Relaxed surfaces of IrPdB (Fdd2)

Miller indices refer to the conventional cell with roughly a = 8.8 Å, b = 10.1 Å, c = 6.6 Å. A slab's termination, or an adsorbate's site, needn't be the most stable one. Unless it was free, the lattice is the bulk crystal's, which may come from another functional.

A (101) slab (12 B, 12 Ir and 12 Pd atoms), relaxed in r2SCAN with the first 12 atoms held:
36
Lattice="5.5108 0 0 0 10.1744 0 0 0 21.6321" pbc="T T F"
B 2.656 2.686 9.811
B 5.411 10.032 9.811
Ir 1.339 1.192 10.657
Ir 4.094 1.352 10.657
Pd 4.99 6.255 10.737
Pd 2.234 6.463 10.737
Ir 1.169 3.895 10.785
Ir 3.924 8.823 10.785
Pd 3.757 3.919 11.669
Pd 1.002 8.799 11.669
B 2.751 0.142 11.821
B 5.506 2.401 11.821
B 3.2 4.91 7.553
B 0.445 7.808 7.553
Pd 3.14 1.224 8.102
Pd 0.385 1.32 8.102
Ir 4.607 6.31 8.082
Ir 1.852 6.408 8.082
Ir 1.745 3.649 8.212
Ir 4.5 9.069 8.212
Pd 4.502 3.636 8.681
Pd 1.747 9.082 8.681
B 0.532 5.15 9.14
B 3.287 7.568 9.14
B 1.894 4.964 12.486
B 4.65 7.754 12.486
Ir 3.26 6.311 13.331
Ir 0.505 6.407 13.331
Pd 1.68 1.253 13.409
Pd 4.435 1.291 13.409
Ir 0.528 3.661 13.394
Ir 3.284 9.057 13.394
B 4.642 4.99 14.068
B 1.887 7.728 14.068
Pd 3.104 3.61 14.225
Pd 0.349 9.108 14.225

A (101) slab (12 B, 12 Ir and 12 Pd atoms), relaxed in r2SCAN with the first 20 atoms held:
36
Lattice="5.5108 0 0 0 10.1744 0 0 0 21.6321" pbc="T T F"
B 3.2 4.91 6.303
B 0.445 7.808 6.303
Ir 4.607 6.31 6.832
Ir 1.852 6.408 6.832
Pd 3.14 1.224 6.852
Pd 0.385 1.32 6.852
Ir 1.745 3.649 6.962
Ir 4.5 9.069 6.962
Pd 4.502 3.636 7.431
Pd 1.747 9.082 7.431
B 0.532 5.15 7.89
B 3.287 7.568 7.89
B 2.656 2.686 8.561
B 5.411 10.032 8.561
Ir 1.339 1.192 9.407
Ir 4.094 1.352 9.407
Ir 1.169 3.895 9.535
Pd 4.99 6.255 9.487
Pd 2.234 6.463 9.487
Ir 3.924 8.823 9.535
Pd 3.837 3.927 10.134
Pd 1.082 8.791 10.134
B 2.744 0.133 10.554
B 5.499 2.411 10.554
B 1.991 4.92 11.226
B 4.746 7.798 11.226
Ir 3.352 6.324 12.04
Ir 0.597 6.394 12.04
Pd 1.774 1.264 12.146
Pd 4.53 1.279 12.146
Ir 0.56 3.645 12.138
Ir 3.316 9.073 12.138
Pd 3.192 3.636 12.733
Pd 0.436 9.082 12.733
B 4.732 5.034 12.813
B 1.977 7.684 12.813

A (101) slab (12 B, 12 Ir and 12 Pd atoms), relaxed in r2SCAN with the first 22 atoms held:
36
Lattice="5.5108 0 0 0 10.1744 0 0 0 21.6321" pbc="T T F"
Pd 3.104 3.61 6.157
Pd 0.349 9.108 6.157
B 4.642 4.99 6.314
B 1.887 7.728 6.314
Pd 1.68 1.253 6.973
Pd 4.435 1.291 6.973
Ir 0.528 3.661 6.988
Ir 3.284 9.057 6.988
Ir 3.26 6.311 7.051
Ir 0.505 6.407 7.051
B 1.894 4.964 7.896
B 4.65 7.754 7.896
B 2.751 0.142 8.561
B 5.506 2.401 8.561
Pd 3.757 3.919 8.713
Pd 1.002 8.799 8.713
Ir 1.169 3.895 9.597
Pd 4.99 6.255 9.645
Pd 2.234 6.463 9.645
Ir 3.924 8.823 9.597
Ir 1.339 1.192 9.725
Ir 4.094 1.352 9.725
B 2.674 2.658 10.6
B 5.43 10.06 10.6
B 0.54 5.151 11.24
B 3.296 7.567 11.24
Pd 4.512 3.635 11.707
Pd 1.756 9.083 11.707
Ir 1.753 3.65 12.171
Ir 4.508 9.068 12.171
Pd 3.154 1.224 12.294
Pd 0.399 1.32 12.294
Ir 4.617 6.309 12.3
Ir 1.861 6.409 12.3
B 3.208 4.911 12.831
B 0.453 7.807 12.831

A (101) slab with S added as an adsorbate (12 B, 12 Ir, 12 Pd and 1 S atoms), relaxed in r2SCAN with the first 20 atoms held:
37
Lattice="5.5108 0 0 0 10.1744 0 0 0 21.6321" pbc="T T F"
B 3.2 4.91 6.303
B 0.445 7.808 6.303
Ir 4.607 6.31 6.832
Ir 1.852 6.408 6.832
Pd 3.14 1.224 6.852
Pd 0.385 1.32 6.852
Ir 1.745 3.649 6.962
Ir 4.5 9.069 6.962
Pd 4.502 3.636 7.431
Pd 1.747 9.082 7.431
B 0.532 5.15 7.89
B 3.287 7.568 7.89
B 2.656 2.686 8.561
B 5.411 10.032 8.561
Ir 1.339 1.192 9.407
Ir 4.094 1.352 9.407
Ir 1.169 3.895 9.535
Pd 4.99 6.255 9.487
Pd 2.234 6.463 9.487
Ir 3.924 8.823 9.535
Pd 1.074 8.791 10.149
Pd 3.819 3.917 10.291
B 2.744 0.15 10.551
B 0.016 2.388 10.583
B 1.942 4.932 11.211
B 4.726 7.818 11.222
Ir 3.321 6.347 12.029
Ir 0.569 6.416 12.033
Pd 1.653 1.267 12.116
Ir 3.289 9.085 12.132
Pd 4.414 1.329 12.167
Ir 0.488 3.701 12.248
Pd 0.392 9.087 12.746
B 1.945 7.709 12.799
Pd 3.122 3.723 12.926
B 4.69 5.118 12.87
S 1.343 2.563 14.005

A (101) slab with S added as an adsorbate (12 B, 12 Ir, 12 Pd and 1 S atoms), relaxed in r2SCAN with the first 20 atoms held:
37
Lattice="5.5108 0 0 0 10.1744 0 0 0 21.6321" pbc="T T F"
B 3.2 4.91 6.303
B 0.445 7.808 6.303
Ir 4.607 6.31 6.832
Ir 1.852 6.408 6.832
Pd 3.14 1.224 6.852
Pd 0.385 1.32 6.852
Ir 1.745 3.649 6.962
Ir 4.5 9.069 6.962
Pd 4.502 3.636 7.431
Pd 1.747 9.082 7.431
B 0.532 5.15 7.89
B 3.287 7.568 7.89
B 2.656 2.686 8.561
B 5.411 10.032 8.561
Ir 1.339 1.192 9.407
Ir 4.094 1.352 9.407
Ir 1.169 3.895 9.535
Pd 4.99 6.255 9.487
Pd 2.234 6.463 9.487
Ir 3.924 8.823 9.535
Pd 3.833 3.924 10.162
Pd 1.063 8.789 10.157
B 2.738 0.115 10.526
B 0.002 2.411 10.546
B 2.005 4.909 11.222
B 4.743 7.856 11.25
Ir 3.342 6.342 12.022
Ir 0.579 6.391 12.011
Ir 0.563 3.657 12.129
Pd 1.762 1.265 12.197
Pd 4.513 1.317 12.157
Ir 3.245 9.072 12.23
Pd 3.184 3.681 12.789
B 4.728 5.043 12.788
B 1.937 7.639 12.825
Pd 0.408 9.048 12.786
S 3.183 0.443 13.899

A (101) slab with S added as an adsorbate (12 B, 12 Ir, 12 Pd and 1 S atoms), relaxed in r2SCAN with the first 22 atoms held:
37
Lattice="5.5108 0 0 0 10.1744 0 0 0 21.6321" pbc="T T F"
Pd 3.104 3.61 6.157
Pd 0.349 9.108 6.157
B 4.642 4.99 6.314
B 1.887 7.728 6.314
Pd 1.68 1.253 6.973
Pd 4.435 1.291 6.973
Ir 0.528 3.661 6.988
Ir 3.284 9.057 6.988
Ir 3.26 6.311 7.051
Ir 0.505 6.407 7.051
B 1.894 4.964 7.896
B 4.65 7.754 7.896
B 2.751 0.142 8.561
B 5.506 2.401 8.561
Pd 3.757 3.919 8.713
Pd 1.002 8.799 8.713
Ir 1.169 3.895 9.597
Pd 4.99 6.255 9.645
Pd 2.234 6.463 9.645
Ir 3.924 8.823 9.597
Ir 1.339 1.192 9.725
Ir 4.094 1.352 9.725
B 5.434 10.016 10.53
B 2.664 2.71 10.561
B 0.564 5.162 11.239
B 3.298 7.593 11.237
Pd 4.502 3.693 11.581
Pd 1.754 9.106 11.635
Ir 4.512 9.106 12.155
Pd 0.283 1.336 12.31
Pd 3.116 1.255 12.34
Ir 1.815 3.705 12.265
Ir 1.873 6.447 12.293
Ir 4.641 6.356 12.29
B 3.258 4.981 12.834
B 0.47 7.865 12.808
S 1.692 2.175 13.907

A (101) slab (12 B, 12 Ir and 12 Pd atoms), relaxed in HSE06+D4 with the first 20 atoms held:
36
Lattice="5.5108 0 0 0 10.1744 0 0 0 21.6321" pbc="T T F"
B 3.2 4.91 6.303
B 0.445 7.808 6.303
Ir 4.607 6.31 6.832
Ir 1.852 6.408 6.832
Pd 3.14 1.224 6.852
Pd 0.385 1.32 6.852
Ir 1.745 3.649 6.962
Ir 4.5 9.069 6.962
Pd 4.502 3.636 7.431
Pd 1.747 9.082 7.431
B 0.532 5.15 7.89
B 3.287 7.568 7.89
B 2.656 2.686 8.561
B 5.411 10.032 8.561
Ir 1.339 1.192 9.407
Ir 4.094 1.352 9.407
Ir 1.169 3.895 9.535
Pd 4.99 6.255 9.487
Pd 2.234 6.463 9.487
Ir 3.924 8.823 9.535
Pd 3.844 3.926 10.069
Pd 1.089 8.792 10.069
B 2.741 0.123 10.519
B 5.496 2.421 10.519
B 2.021 4.921 11.172
B 4.776 7.797 11.172
Ir 3.38 6.332 11.973
Ir 0.625 6.386 11.973
Pd 1.79 1.273 12.085
Pd 4.546 1.271 12.085
Ir 0.584 3.65 12.088
Ir 3.339 9.068 12.088
Pd 3.213 3.65 12.636
Pd 0.457 9.068 12.636
B 4.743 5.034 12.706
B 1.987 7.684 12.706

A (101) slab with S added as an adsorbate (12 B, 12 Ir, 12 Pd and 1 S atoms), relaxed in HSE06+D4 with the first 20 atoms held:
37
Lattice="5.5108 0 0 0 10.1744 0 0 0 21.6321" pbc="T T F"
B 3.2 4.91 6.303
B 0.445 7.808 6.303
Ir 4.607 6.31 6.832
Ir 1.852 6.408 6.832
Pd 3.14 1.224 6.852
Pd 0.385 1.32 6.852
Ir 1.745 3.649 6.962
Ir 4.5 9.069 6.962
Pd 4.502 3.636 7.431
Pd 1.747 9.082 7.431
B 0.532 5.15 7.89
B 3.287 7.568 7.89
B 2.656 2.686 8.561
B 5.411 10.032 8.561
Ir 1.339 1.192 9.407
Ir 4.094 1.352 9.407
Ir 1.169 3.895 9.535
Pd 4.99 6.255 9.487
Pd 2.234 6.463 9.487
Ir 3.924 8.823 9.535
Pd 3.841 3.912 10.133
Pd 1.068 8.794 10.101
B 2.743 0.112 10.492
B 0.004 2.407 10.529
B 2.042 4.897 11.175
B 4.772 7.862 11.204
Ir 3.369 6.347 11.948
Ir 0.608 6.384 11.938
Pd 1.769 1.246 12.122
Pd 4.516 1.302 12.097
Ir 0.6 3.654 12.086
Ir 3.264 9.064 12.177
B 4.739 5.029 12.65
Pd 3.207 3.683 12.744
B 1.952 7.644 12.732
Pd 0.42 9.025 12.722
S 3.18 0.452 13.809

A (101) slab with S added as an adsorbate (12 B, 12 Ir, 12 Pd and 1 S atoms), relaxed in HSE06+D4 with the first 20 atoms held:
37
Lattice="5.5108 0 0 0 10.1744 0 0 0 21.6321" pbc="T T F"
B 3.2 4.91 6.303
B 0.445 7.808 6.303
Ir 4.607 6.31 6.832
Ir 1.852 6.408 6.832
Pd 3.14 1.224 6.852
Pd 0.385 1.32 6.852
Ir 1.745 3.649 6.962
Ir 4.5 9.069 6.962
Pd 4.502 3.636 7.431
Pd 1.747 9.082 7.431
B 0.532 5.15 7.89
B 3.287 7.568 7.89
B 2.656 2.686 8.561
B 5.411 10.032 8.561
Ir 1.339 1.192 9.407
Ir 4.094 1.352 9.407
Ir 1.169 3.895 9.535
Pd 4.99 6.255 9.487
Pd 2.234 6.463 9.487
Ir 3.924 8.823 9.535
Pd 1.082 8.805 10.125
Pd 3.82 3.91 10.275
B 2.739 0.159 10.535
B 0.026 2.378 10.553
B 1.967 4.928 11.174
B 4.769 7.838 11.18
Ir 0.601 6.415 11.955
Ir 3.355 6.371 11.951
Pd 1.636 1.293 12.054
Pd 4.384 1.369 12.116
Ir 3.327 9.1 12.083
Ir 0.493 3.711 12.189
B 1.956 7.732 12.658
Pd 0.414 9.091 12.703
B 4.698 5.119 12.767
Pd 3.073 3.808 12.919
S 1.333 2.567 13.924
